Relaxed point defects in Ga3AlP4 (P-43m)

Each is one defect in a periodic cell, named by the atoms that it adds and removes. Nearby atoms may have rearranged, and its site needn't be the most stable one. Unless it was free, the lattice is the bulk crystal's, which may come from another functional.

S in place of one P atom (Al6Ga18P23S, charge -1), loosely relaxed in r2SCAN:
48
Lattice="-5.4598 -5.4598 5.4598 -5.4598 5.4598 5.4598 -5.4598 0 -10.9197" pbc="T T T"
P -6.819 1.33 -6.838
Ga -8.114 -2.649 -5.542
Al -10.901 -0.006 -5.461
Al -5.45 -0.015 -5.465
Ga -8.174 2.742 -5.485
Al -10.904 5.441 -5.456
S -9.548 -4.106 -4.095
P -6.804 -1.371 -4.095
P -9.537 1.342 -4.11
P -4.089 1.358 -4.095
P -12.272 4.102 -4.102
Ga -10.99 -2.637 -2.671
Ga -8.179 -0.019 -2.748
Ga -2.716 -0.005 -2.736
Ga -10.909 2.74 -2.749
Ga -5.456 2.713 -2.731
P -15.005 -1.354 -1.365
P -9.532 -1.364 -1.362
P -4.088 -1.38 -1.372
P -12.281 1.349 -1.388
P -6.817 1.351 -1.375
P -9.56 4.093 -1.369
Ga -8.179 -2.76 -0.001
Al -10.92 -0.008 -0.023
Al -5.452 0.001 -0.009
Ga -8.169 2.714 -0.01
P -12.271 -1.368 1.337
P -6.816 -1.383 1.347
P -9.546 1.354 1.348
P -4.095 1.359 1.362
P -6.807 4.078 1.353
Ga -5.465 -2.76 2.708
Ga -8.181 -0.001 2.716
Ga -2.728 -0.025 2.72
Ga -10.896 2.705 2.724
Ga -5.458 2.712 2.729
Ga -13.595 -0.09 2.761
P -6.804 -4.108 4.105
P -9.549 -1.382 4.08
P -4.111 -1.375 4.08
P -12.281 1.356 4.079
P -6.816 1.351 4.089
Ga -8.202 -2.766 5.439
Al -10.913 -0.008 5.444
Ga -8.178 2.713 5.444
P -6.835 -1.367 6.789
P -9.554 1.363 6.805
Ga -8.191 -0.014 8.17

S in place of one P atom (Al12Ga36P47S, charge +1), relaxed in r2SCAN:
96
Lattice="5.4598 10.9197 5.4598 5.4598 5.4598 -10.9197 -5.4598 10.9197 -5.4598" pbc="T T T"
P 1.346 15.009 -12.287
Ga 2.734 13.645 -10.915
Al 0.004 16.378 -10.903
Ga 2.729 19.105 -10.902
P 4.088 9.555 -9.576
P 1.359 12.282 -9.558
P -1.37 15.013 -9.556
P 4.091 15.014 -9.554
P 1.362 17.744 -9.55
P 4.094 20.474 -9.552
Ga 2.728 10.923 -8.185
Ga 5.458 13.65 -8.186
Ga 0.002 13.653 -8.19
Ga 2.731 16.378 -8.186
Ga 5.458 19.103 -8.188
Ga 2.727 21.838 -8.189
Ga 5.455 24.551 -8.196
Ga 5.393 8.248 -8.132
P 4.094 6.805 -6.824
P 1.364 9.554 -6.83
P 6.84 9.551 -6.83
P -1.364 12.264 -6.826
P 4.097 12.282 -6.824
P 1.363 15.014 -6.825
P 6.826 15.017 -6.827
P 4.094 17.743 -6.822
P 1.363 20.474 -6.827
P 6.821 20.477 -6.829
P 4.095 23.201 -6.824
Ga 2.729 8.194 -5.458
Al 0.017 10.918 -5.455
Al 5.458 10.918 -5.459
Ga 2.732 13.65 -5.462
Ga -2.673 13.706 -5.526
Ga 8.188 13.65 -5.464
Al 0 16.378 -5.462
Al 5.456 16.373 -5.462
Ga 2.726 19.106 -5.462
Ga 8.172 19.101 -5.466
Al 5.456 21.833 -5.46
P 1.362 6.823 -4.101
P -1.367 9.549 -4.114
P 4.095 9.555 -4.096
S -4.098 12.277 -4.098
P 1.37 12.284 -4.097
P 6.826 12.285 -4.1
P -1.371 15.011 -4.079
P 4.093 15.014 -4.097
P 9.561 15.022 -4.089
P 1.36 17.744 -4.094
P 6.815 17.744 -4.099
P 4.091 20.472 -4.096
Ga 2.734 5.463 -2.731
Ga 0.004 8.185 -2.726
Ga 5.457 8.19 -2.727
Ga -2.668 10.849 -2.668
Ga 2.733 10.918 -2.727
Ga 0.017 13.645 -2.73
Ga 5.457 13.647 -2.733
Ga 2.73 16.378 -2.732
Ga 8.174 16.376 -2.737
Ga -0.004 19.11 -2.731
Ga 5.455 19.107 -2.73
Ga 2.723 21.835 -2.745
P 1.343 4.094 -1.371
P -1.366 6.825 -1.366
P 4.095 6.822 -1.363
P 1.365 9.554 -1.368
P -1.364 12.295 -1.363
P 4.098 12.282 -1.365
P 1.367 15.014 -1.366
P 6.824 15.013 -1.368
P -1.361 17.747 -1.361
P 4.095 17.741 -1.365
P 1.37 20.483 -1.358
Al 0.002 5.474 0.003
Ga 2.733 8.19 -0.001
Al 0.005 10.908 0.006
Al 5.458 10.913 -0.004
Ga 2.731 13.643 -0.002
Ga 8.189 13.648 -0.004
Al -0.003 16.369 -0.003
Al 5.459 16.373 -0.003
Ga 2.722 19.092 -0.004
P 1.363 6.833 1.363
P 4.093 9.557 1.366
P 1.363 12.284 1.364
P 6.821 12.284 1.355
P 4.09 15.018 1.361
P 1.359 17.737 1.359
Ga 2.728 5.48 2.729
Ga 2.731 10.917 2.731
Ga 5.453 13.643 2.711
Ga 2.728 16.378 2.729
P 4.105 12.292 4.104
Al 5.445 10.902 5.446

Se in place of one P atom (Al12Ga36P47Se, charge +1), relaxed in r2SCAN:
96
Lattice="5.4598 10.9197 5.4598 5.4598 5.4598 -10.9197 -5.4598 10.9197 -5.4598" pbc="T T T"
P 1.351 14.997 -12.274
Ga 2.738 13.638 -10.907
Al 0.006 16.38 -10.904
Ga 2.73 19.105 -10.901
P 4.075 9.568 -9.574
P 1.36 12.283 -9.56
P -1.368 15.015 -9.558
P 4.095 15.014 -9.553
P 1.363 17.744 -9.552
P 4.094 20.476 -9.551
Ga 2.721 10.932 -8.182
Ga 5.458 13.647 -8.186
Ga 0.01 13.655 -8.199
Ga 2.734 16.38 -8.188
Ga 5.459 19.103 -8.189
Ga 2.726 21.839 -8.189
Ga 5.457 24.55 -8.195
Ga 5.355 8.29 -8.092
P 4.082 6.809 -6.811
P 1.363 9.555 -6.829
P 6.84 9.565 -6.815
P -1.351 12.268 -6.839
P 4.096 12.284 -6.822
P 1.366 15.016 -6.829
P 6.823 15.015 -6.827
P 4.096 17.743 -6.823
P 1.363 20.475 -6.828
P 6.822 20.477 -6.83
P 4.094 23.201 -6.823
Ga -2.632 13.75 -5.565
Ga 2.721 8.196 -5.45
Al 0.017 10.92 -5.455
Ga 8.179 13.642 -5.464
Ga 2.73 13.651 -5.461
Al 0.011 16.385 -5.465
Al 5.456 16.373 -5.463
Ga 2.729 19.108 -5.464
Ga 8.17 19.102 -5.464
Al 5.458 21.834 -5.462
Al 5.455 10.925 -5.449
P 1.361 6.823 -4.102
P -1.353 9.536 -4.11
P 4.092 9.556 -4.095
Se -4.093 12.285 -4.094
P 1.369 12.284 -4.098
P 6.82 12.286 -4.095
P -1.354 15.025 -4.08
P 4.093 15.015 -4.098
P 9.546 15.008 -4.088
P 1.366 17.745 -4.1
P 6.815 17.744 -4.099
P 4.094 20.473 -4.098
Ga 2.738 5.472 -2.74
Ga 0.013 8.178 -2.722
Ga 5.459 8.191 -2.729
Ga 2.732 10.92 -2.726
Ga 0.02 13.645 -2.731
Ga 5.456 13.649 -2.731
Ga 2.73 16.379 -2.735
Ga 8.172 16.378 -2.735
Ga -0.004 19.101 -2.741
Ga 5.455 19.108 -2.73
Ga 2.725 21.838 -2.747
Ga -2.627 10.814 -2.628
P 1.347 4.108 -1.386
P -1.365 6.824 -1.367
P 4.098 6.824 -1.365
P 1.366 9.555 -1.366
P -1.35 12.296 -1.351
P 4.097 12.283 -1.365
P 1.369 15.016 -1.367
P 6.822 15.014 -1.367
P -1.361 17.747 -1.362
P 4.097 17.741 -1.366
P 1.372 20.468 -1.374
Al 0.003 5.473 0.003
Ga 2.734 8.188 -0.002
Al 0.012 10.909 0.013
Al 5.458 10.914 -0.005
Ga 2.731 13.643 -0.002
Ga 8.19 13.649 -0.005
Al -0.003 16.369 -0.003
Al 5.459 16.374 -0.003
Ga 2.724 19.09 -0.003
P 1.363 6.831 1.362
P 4.093 9.556 1.362
P 1.365 12.285 1.364
P 6.823 12.284 1.354
P 4.09 15.017 1.361
P 1.36 17.737 1.359
Ga 2.728 5.479 2.728
Ga 2.724 10.913 2.724
Ga 5.457 13.642 2.709
Ga 2.729 16.378 2.728
P 4.09 12.293 4.089
Al 5.396 10.852 5.396

Si in place of one Ga atom (Al6Ga17P24Si, charge -1), loosely relaxed in r2SCAN:
48
Lattice="-5.4598 -5.4598 5.4598 -5.4598 5.4598 5.4598 -5.4598 0 -10.9197" pbc="T T T"
P -6.849 1.367 -6.843
Ga -8.133 -2.699 -5.451
Al -5.42 0.043 -5.475
Ga -8.198 2.781 -5.462
Al -10.903 -0.02 -5.429
Al -11.019 -5.334 -5.333
P -9.456 -4.08 -4.072
P -6.794 -1.305 -4.104
P -9.516 1.349 -4.106
P -12.299 4.058 -4.066
Si -11.545 -3.449 -3.435
Ga -5.459 -2.714 -2.742
Ga -13.662 -0.024 -2.664
Ga -8.205 -0.025 -2.663
Ga -2.735 -0.007 -2.742
Ga -10.91 2.69 -2.745
P -9.621 -1.401 -1.437
P -4.087 -1.372 -1.353
P -6.808 1.38 -1.354
P -9.554 4.096 -1.378
P -6.811 -4.053 -1.338
P -12.265 1.354 -1.345
Ga -8.23 -2.635 -0.043
Al -10.837 -0.018 -0.023
Al -5.453 0.011 0.008
Ga -8.181 2.741 -0.002
P -9.524 -4.065 1.356
P -12.261 -1.336 1.36
P -6.82 -1.349 1.365
P -9.535 1.385 1.37
P -4.095 1.377 1.37
P -6.813 4.093 1.37
Ga -10.926 -2.728 2.715
Ga -5.466 -2.745 2.71
Ga -8.185 0.006 2.731
Ga -2.763 -0.036 2.744
Ga -13.595 0.002 2.774
Ga -5.449 2.732 2.756
P -6.842 -4.079 4.055
P -4.121 -1.411 4.12
P -9.586 -1.341 4.074
P -6.811 1.344 4.114
P -4.163 4.133 4.157
Ga -8.216 -2.719 5.418
Al -10.923 0.016 5.464
Ga -8.178 2.707 5.47
P -6.842 -1.394 6.834
P -9.535 1.34 6.84

Si in place of one Ga atom (Al12Ga35P48Si, charge +1), relaxed in r2SCAN:
96
Lattice="5.4598 10.9197 5.4598 5.4598 5.4598 -10.9197 -5.4598 10.9197 -5.4598" pbc="T T T"
P 1.322 17.795 -14.972
Ga 2.729 16.384 -13.616
P 4.101 12.275 -12.273
P 1.363 15.008 -12.284
P 4.085 23.195 -12.279
Al 0 10.92 -10.917
Ga 2.737 13.649 -10.914
Al 0.031 16.385 -10.919
Ga 2.733 19.085 -10.915
P 1.372 12.278 -9.553
P -1.363 15.033 -9.571
P 4.094 15.022 -9.554
P 4.082 20.481 -9.564
P 4.139 9.518 -9.508
P 1.365 17.75 -9.545
Si 5.462 8.193 -8.186
Ga -2.738 10.925 -8.188
Ga 2.731 10.929 -8.159
Ga -0.001 13.657 -8.187
Ga 5.461 13.663 -8.188
Ga 2.736 16.381 -8.181
Ga 0.002 19.114 -8.178
Ga 5.459 19.109 -8.19
Ga 2.729 21.844 -8.188
Ga 5.458 24.561 -8.19
P 4.141 6.874 -6.865
P 6.782 9.517 -6.869
P 1.353 9.564 -6.827
P -1.382 12.293 -6.813
P 4.099 12.3 -6.82
P 1.364 15.022 -6.823
P 6.826 15.022 -6.825
P 4.094 17.753 -6.819
P 1.367 20.483 -6.825
P 6.835 20.482 -6.817
P 4.096 23.206 -6.822
Ga 2.732 2.734 -5.463
Ga -2.734 8.193 -5.459
Ga 2.731 8.229 -5.457
Al -0.007 10.93 -5.451
Al 5.436 10.921 -5.46
Ga 8.183 13.648 -5.465
Ga -2.73 13.689 -5.461
Ga 2.728 13.66 -5.453
Al 0.007 16.39 -5.456
Al 5.455 16.379 -5.464
Al 10.892 16.387 -5.455
Ga 2.728 19.116 -5.455
Ga 8.189 19.088 -5.463
P 1.373 6.834 -4.115
P -1.383 9.571 -4.092
P 4.097 9.563 -4.084
P 1.363 12.292 -4.097
P 6.823 12.276 -4.109
P -1.358 15.022 -4.091
P 4.095 15.024 -4.094
P 9.554 15.009 -4.097
P 1.365 17.754 -4.089
P 6.815 17.753 -4.097
P 4.091 20.486 -4.093
Ga 8.193 16.387 -2.761
Ga -2.728 5.465 -2.732
Ga 2.737 5.474 -2.735
Ga 0.001 8.197 -2.729
Ga 2.73 10.935 -2.724
Ga 0.01 13.655 -2.726
Ga 5.463 13.653 -2.737
Ga 2.731 16.386 -2.726
Ga -0.007 19.113 -2.723
Ga 5.448 19.115 -2.73
P 1.363 4.106 -1.378
P 4.097 6.829 -1.361
P 1.367 9.562 -1.368
P -1.353 12.288 -1.361
P 4.104 12.293 -1.361
P 1.367 15.022 -1.363
P 6.843 15.031 -1.375
P 4.096 17.751 -1.36
P 1.356 20.493 -1.348
Al 0.028 5.463 0.005
Ga 2.736 8.2 -0.002
Al 0.009 10.918 0.008
Al 5.462 10.922 0.002
Ga 2.736 13.656 -0.001
Al 0.001 16.378 0.001
Al 5.463 16.381 -0.008
P 1.364 6.841 1.363
P 4.095 9.562 1.368
P 1.367 12.295 1.362
P 6.825 12.292 1.36
P 4.098 15.026 1.363
P 1.363 17.748 1.362
Ga 2.73 5.47 2.706
Ga 2.725 10.922 2.725
Ga 5.461 13.654 2.72
P 4.096 12.29 4.087

Si in place of one Ga atom (Al6Ga17P24Si, charge -1), relaxed in HSE06:
48
Lattice="-5.4598 -5.4598 5.4598 -5.4598 5.4598 5.4598 -5.4598 0 -10.9197" pbc="T T T"
P -6.832 1.374 -6.841
Al -5.427 0.032 -5.473
Ga -8.197 2.78 -5.468
Ga -8.137 -2.694 -5.446
Al -10.898 -0.014 -5.427
Al -11.011 -5.342 -5.337
P -9.463 -4.075 -4.066
P -12.293 -1.381 -4.075
P -6.8 -1.307 -4.087
P -9.509 1.352 -4.098
P -12.299 4.057 -4.069
Si -11.551 -3.442 -3.436
Ga -2.74 0.003 -2.751
Ga -5.452 -2.712 -2.736
Ga -13.659 -0.015 -2.655
Ga -10.91 2.694 -2.742
Ga -8.227 -0.041 -2.648
P -9.655 -1.443 -1.467
P -4.085 -1.361 -1.354
P -6.808 1.373 -1.368
P -9.549 4.093 -1.372
P -6.814 -4.052 -1.334
P -12.257 1.354 -1.331
Ga -8.239 -2.623 -0.056
Al -10.822 -0.036 -0.038
Al -5.451 0.017 0.009
Ga -8.175 2.733 -0.002
P -9.533 -4.061 1.341
P -6.813 -1.356 1.358
P -12.262 -1.332 1.35
P -9.543 1.38 1.367
P -4.087 1.374 1.375
P -6.815 4.096 1.367
Ga -10.926 -2.721 2.71
Ga -5.471 -2.748 2.722
Ga -8.18 0.006 2.723
Ga -13.596 0.002 2.775
Ga -2.753 -0.032 2.75
Ga -5.445 2.734 2.752
P -6.85 -4.084 4.067
P -4.121 -1.405 4.119
P -9.581 -1.339 4.069
P -6.81 1.345 4.11
P -4.163 4.135 4.156
Ga -8.21 -2.711 5.431
Al -10.919 0.014 5.462
Ga -8.182 2.704 5.468
P -9.54 1.34 6.846

Sn in place of one Al atom (Al5Ga18P24Sn, charge -1), loosely relaxed in r2SCAN:
48
Lattice="-5.4598 -5.4598 5.4598 -5.4598 5.4598 5.4598 -5.4598 0 -10.9197" pbc="T T T"
P -9.55 -1.368 -6.807
P -6.806 1.359 -6.825
Ga -8.14 -2.7 -5.452
Al -10.917 0.02 -5.46
Al -5.429 0.019 -5.453
Sn -10.881 -5.423 -5.449
Ga -8.149 2.688 -5.435
P -12.261 -1.367 -4.095
P -6.797 -1.317 -4.088
P -9.555 1.371 -4.093
P -9.445 -3.981 -3.974
Ga -2.754 -0.014 -2.753
Ga -10.914 -2.7 -2.677
Ga -5.458 -2.7 -2.729
Ga -13.624 0.025 -2.746
Ga -8.179 0.016 -2.721
Ga -10.894 2.694 -2.693
P -6.813 -4.072 -1.352
P -4.094 -1.344 -1.355
P -6.816 1.379 -1.371
P -9.548 4.098 -1.354
P -9.548 -1.315 -1.337
P -12.285 1.367 -1.342
Ga -8.181 -2.689 -0.003
Al -10.907 0.024 0.038
Al -5.465 0.008 -0.018
Ga -8.182 2.742 0.004
P -9.547 -4.068 1.357
P -12.279 -1.354 1.371
P -6.816 -1.326 1.363
P -9.545 1.38 1.38
P -4.092 1.354 1.35
P -6.822 4.114 1.371
Ga -10.912 -2.701 2.735
Ga -5.44 -2.689 2.708
Ga -8.188 -0.002 2.733
Ga -2.747 0.024 2.746
Ga -5.479 2.698 2.699
Ga -13.607 -0.011 2.779
P -6.905 -4.003 4.03
P -4.015 3.986 4.015
P -9.565 -1.324 4.108
P -6.82 1.364 4.102
Ga -8.22 2.7 5.444
Ga -8.222 -2.683 5.486
Al -10.936 0.006 5.465
P -9.571 1.353 6.837
P -6.891 4.003 6.889

Sn in place of one Al atom (Al11Ga36P48Sn, charge +1), relaxed in r2SCAN:
96
Lattice="5.4598 10.9197 5.4598 5.4598 5.4598 -10.9197 -5.4598 10.9197 -5.4598" pbc="T T T"
Ga 0.026 13.621 -13.615
P 1.367 15.018 -12.277
Ga 2.694 8.227 -10.899
Al 0.002 10.922 -10.917
Ga 2.736 13.647 -10.912
Al 0.001 16.379 -10.908
Ga 2.729 19.109 -10.913
P 4.094 9.563 -9.555
P 1.363 12.287 -9.557
P -1.368 15.016 -9.552
P 4.093 15.019 -9.553
P 1.363 17.747 -9.556
P 4.091 20.479 -9.554
Ga 2.696 5.487 -8.154
Ga 0 8.195 -8.186
Ga 5.439 8.226 -8.153
Ga -2.695 10.947 -8.223
Ga 2.728 10.928 -8.185
Ga 5.452 13.646 -8.193
Ga 0.007 13.655 -8.192
Ga 2.729 16.382 -8.19
Ga 5.453 19.108 -8.191
Ga 2.727 21.838 -8.189
P 4.098 6.826 -6.815
P 1.368 9.556 -6.828
P 6.83 9.569 -6.813
P -1.355 12.286 -6.822
P 4.096 12.286 -6.821
P 1.368 15.016 -6.828
P 6.817 15.018 -6.828
P 4.097 17.745 -6.825
P 1.364 20.476 -6.826
P 6.812 20.487 -6.835
P 4.09 23.2 -6.818
Ga 2.733 2.735 -5.46
Al 0.002 5.463 -5.457
Ga 2.728 8.194 -5.453
Al 0.011 10.919 -5.459
Al 5.451 10.92 -5.452
Ga 8.156 13.62 -5.485
Ga -2.693 13.685 -5.481
Ga 2.73 13.65 -5.46
Al 0.008 16.38 -5.469
Al 5.451 16.378 -5.46
Ga 2.73 19.109 -5.467
Ga -2.696 8.161 -5.433
P 1.363 6.827 -4.097
P -1.357 9.559 -4.093
P 4.092 9.556 -4.092
P 1.364 12.288 -4.098
P 6.815 12.282 -4.091
P -1.352 15.029 -4.09
P 4.094 15.016 -4.096
P 1.369 17.742 -4.105
P 6.817 17.747 -4.099
P 4.102 20.471 -4.105
P -4.018 12.363 -4.018
P 9.479 14.945 -4.02
Ga 0.021 2.767 -2.765
Ga -0.025 19.08 -2.763
Ga -2.724 5.464 -2.724
Ga 2.734 5.468 -2.731
Ga 0.007 8.187 -2.724
Ga 5.46 8.19 -2.73
Ga -2.694 10.9 -2.693
Ga 2.73 10.923 -2.731
Ga 0.006 13.649 -2.731
Ga 5.453 13.649 -2.73
Ga 2.73 16.378 -2.733
P 1.365 4.103 -1.366
P -1.362 6.828 -1.363
P 4.099 6.826 -1.364
P 1.366 9.56 -1.367
P -1.354 12.293 -1.354
P 4.095 12.286 -1.364
P 1.366 15.019 -1.369
P 6.814 15.011 -1.358
P -1.363 17.739 -1.363
P 4.102 17.74 -1.37
P 1.44 20.405 -1.441
Sn 0.001 0.005 0.001
Al 0.002 5.465 0.002
Ga 2.727 8.186 -0.008
Al 0 10.913 0
Al 5.459 10.919 -0.009
Ga 2.728 13.649 -0.007
Al 0 16.369 0.001
P 1.363 6.83 1.362
P 4.092 9.558 1.357
P 1.354 12.292 1.353
P 6.821 12.287 1.356
P 4.085 15.027 1.353
P 1.363 17.741 1.362
Ga 2.725 5.463 2.725
Ga 2.696 10.9 2.696
P 4.019 12.363 4.018

Sn in place of one Al atom (Al5Ga18P24Sn, charge +1), loosely relaxed in HSE06:
48
Lattice="-5.4598 -5.4598 5.4598 -5.4598 5.4598 5.4598 -5.4598 0 -10.9197" pbc="T T T"
P -6.815 1.359 -6.827
Ga -8.157 -2.695 -5.477
Al -5.452 0.003 -5.46
Ga -8.16 2.706 -5.435
P -6.813 -1.35 -4.094
P -9.555 1.362 -4.098
P -9.489 -4.028 -4.031
Ga -13.622 0.025 -2.755
Ga -2.763 -0.02 -2.763
Ga -10.933 -2.695 -2.698
Ga -8.187 0.002 -2.729
Ga -10.893 2.706 -2.701
Ga -5.46 2.729 -2.727
P -6.819 -4.086 -1.357
P -4.104 -1.361 -1.368
P -9.552 -1.349 -1.354
P -12.28 1.358 -1.353
P -6.827 1.37 -1.37
P -9.553 4.097 -1.359
Ga -8.191 -2.726 -0.002
Al -10.913 0.003 0.014
Al -5.471 0.003 -0.015
Ga -8.191 2.723 -0.002
P -4.101 1.357 1.35
P -9.562 -4.085 1.356
P -12.278 -1.363 1.367
P -1.432 -1.431 1.43
P -6.832 -1.349 1.353
P -9.555 1.37 1.367
P -6.828 4.097 1.357
Ga -5.448 -2.694 2.695
Ga -8.195 0.004 2.727
Ga -10.921 2.729 2.724
Ga -5.489 2.705 2.697
Ga -13.618 -0.019 2.76
Ga -2.759 0.026 2.752
P -6.893 -4.028 4.028
P -4.03 4.029 4.027
P -4.104 -1.363 4.101
P -9.568 -1.35 4.093
P -6.825 1.363 4.095
Ga -8.222 2.707 5.432
Sn -5.461 -5.457 5.458
Ga -8.224 -2.696 5.474
Al -10.929 0.004 5.459
Al -5.461 0.006 5.459
P -6.817 -1.363 6.816
P -9.565 1.36 6.826

Sn in place of one Al atom (Al5Ga18P24Sn, atomic moments summing to 0.3 μB), relaxed in HSE06:
48
Lattice="-5.4598 -5.4598 5.4598 -5.4598 5.4598 5.4598 -5.4598 0 -10.9197" pbc="T T T"
Ga -8.206 0.036 -8.164
P -9.476 4.019 -6.888
P -9.555 -1.357 -6.81
P -6.804 1.363 -6.818
Sn -10.907 -5.431 -5.456
Ga -8.151 -2.692 -5.468
Al -10.911 0.022 -5.452
Al -5.439 0.009 -5.448
Ga -8.151 2.705 -5.429
P -12.267 -1.357 -4.097
P -6.805 -1.336 -4.086
P -9.547 1.368 -4.087
P -9.475 -4.011 -4.013
P -12.342 4.025 -4.023
Ga -2.756 -0.013 -2.756
Ga -10.927 -2.692 -2.69
Ga -5.452 -2.712 -2.727
Ga -13.616 0.036 -2.744
Ga -8.176 0.008 -2.717
Ga -10.888 2.706 -2.694
P -4.094 -1.351 -1.357
P -6.816 1.378 -1.363
P -9.547 4.108 -1.351
P -6.811 -4.074 -1.349
P -9.547 -1.334 -1.345
P -12.274 1.365 -1.34
Ga -8.183 -2.705 0.006
Al -10.902 0.011 0.028
Al -5.464 0.01 -0.012
Ga -8.182 2.741 0.005
P -9.552 -4.076 1.363
P -12.272 -1.35 1.373
P -6.82 -1.336 1.361
P -9.547 1.379 1.375
P -4.093 1.364 1.357
P -6.819 4.108 1.367
Ga -10.911 -2.711 2.74
Ga -5.439 -2.693 2.706
Ga -8.19 0.008 2.731
Ga -5.477 2.705 2.708
Ga -13.608 -0.013 2.771
P -6.893 -4.01 4.032
P -9.562 -1.335 4.102
P -6.819 1.367 4.102
Ga -8.212 2.706 5.444
Ga -8.217 -2.691 5.484
Al -10.927 0.01 5.464
P -9.561 1.364 6.834

Hf in place of one Al atom (Al11Ga36HfP48, charge +1), relaxed in r2SCAN:
96
Lattice="5.4598 10.9197 5.4598 5.4598 5.4598 -10.9197 -5.4598 10.9197 -5.4598" pbc="T T T"
Ga 0.023 13.616 -13.609
P 1.368 15.02 -12.278
Ga 2.695 8.23 -10.897
Al 0.008 10.927 -10.918
Ga 2.737 13.65 -10.913
Al 0.001 16.382 -10.911
Ga 2.729 19.111 -10.913
P 4.091 9.57 -9.552
P 1.364 12.292 -9.557
P -1.368 15.02 -9.556
P 4.094 15.022 -9.554
P 1.363 17.748 -9.557
P 4.091 20.482 -9.553
Ga -0.005 8.2 -8.185
Ga 5.436 8.233 -8.15
Ga 2.726 10.933 -8.184
Ga -2.689 10.953 -8.234
Ga 5.451 13.647 -8.194
Ga 0.007 13.659 -8.195
Ga 2.73 16.385 -8.191
Ga 5.453 19.109 -8.192
Ga 2.726 21.84 -8.188
Ga 2.686 5.493 -8.149
P 4.094 6.831 -6.814
P 1.365 9.56 -6.828
P 6.829 9.571 -6.811
P -1.354 12.291 -6.827
P 4.094 12.29 -6.82
P 1.369 15.018 -6.83
P 6.815 15.019 -6.83
P 4.097 17.747 -6.825
P 1.363 20.478 -6.826
P 6.816 20.485 -6.835
P 4.091 23.197 -6.812
Ga 2.734 2.74 -5.464
Al 0.003 5.466 -5.452
Ga 2.726 8.198 -5.453
Al 0.009 10.922 -5.46
Al 5.446 10.92 -5.455
Ga 8.149 13.614 -5.484
Ga -2.69 13.693 -5.484
Ga 2.728 13.653 -5.459
Al 0.006 16.38 -5.474
Al 5.451 16.38 -5.46
Ga 2.73 19.113 -5.467
Ga -2.689 8.158 -5.437
P 1.363 6.832 -4.097
P -1.356 9.56 -4.092
P 4.09 9.558 -4.091
P 1.363 12.289 -4.098
P 6.809 12.278 -4.092
P -1.351 15.031 -4.091
P 4.095 15.018 -4.097
P 1.369 17.739 -4.112
P 6.811 17.754 -4.098
P 4.104 20.477 -4.111
P -4.031 12.364 -4.032
P 9.473 14.946 -4.015
Ga 0.024 2.77 -2.765
Ga -0.023 19.074 -2.77
Ga -2.723 5.465 -2.723
Ga 2.736 5.473 -2.735
Ga 0.008 8.191 -2.722
Ga 5.461 8.192 -2.733
Ga -2.691 10.908 -2.691
Ga 2.729 10.925 -2.731
Ga 0.006 13.65 -2.731
Ga 5.453 13.652 -2.73
Ga 2.732 16.381 -2.734
P 1.368 4.11 -1.37
P -1.361 6.83 -1.362
P 4.1 6.83 -1.367
P 1.367 9.562 -1.366
P -1.352 12.296 -1.352
P 4.094 12.288 -1.364
P 1.366 15.024 -1.37
P 6.809 15.016 -1.356
P -1.365 17.74 -1.366
P 4.108 17.736 -1.368
P 1.444 20.407 -1.447
Al 0.002 5.467 0.001
Ga 2.727 8.186 -0.009
Al 0.002 10.915 0.001
Al 5.459 10.92 -0.01
Ga 2.727 13.651 -0.008
Al 0 16.372 0
Hf 0.007 21.817 0.008
P 1.362 6.831 1.362
P 4.09 9.559 1.355
P 1.355 12.294 1.354
P 6.821 12.293 1.351
P 4.085 15.025 1.356
P 1.365 17.742 1.363
Ga 2.724 5.462 2.723
Ga 2.696 10.906 2.696
P 4.042 12.351 4.041
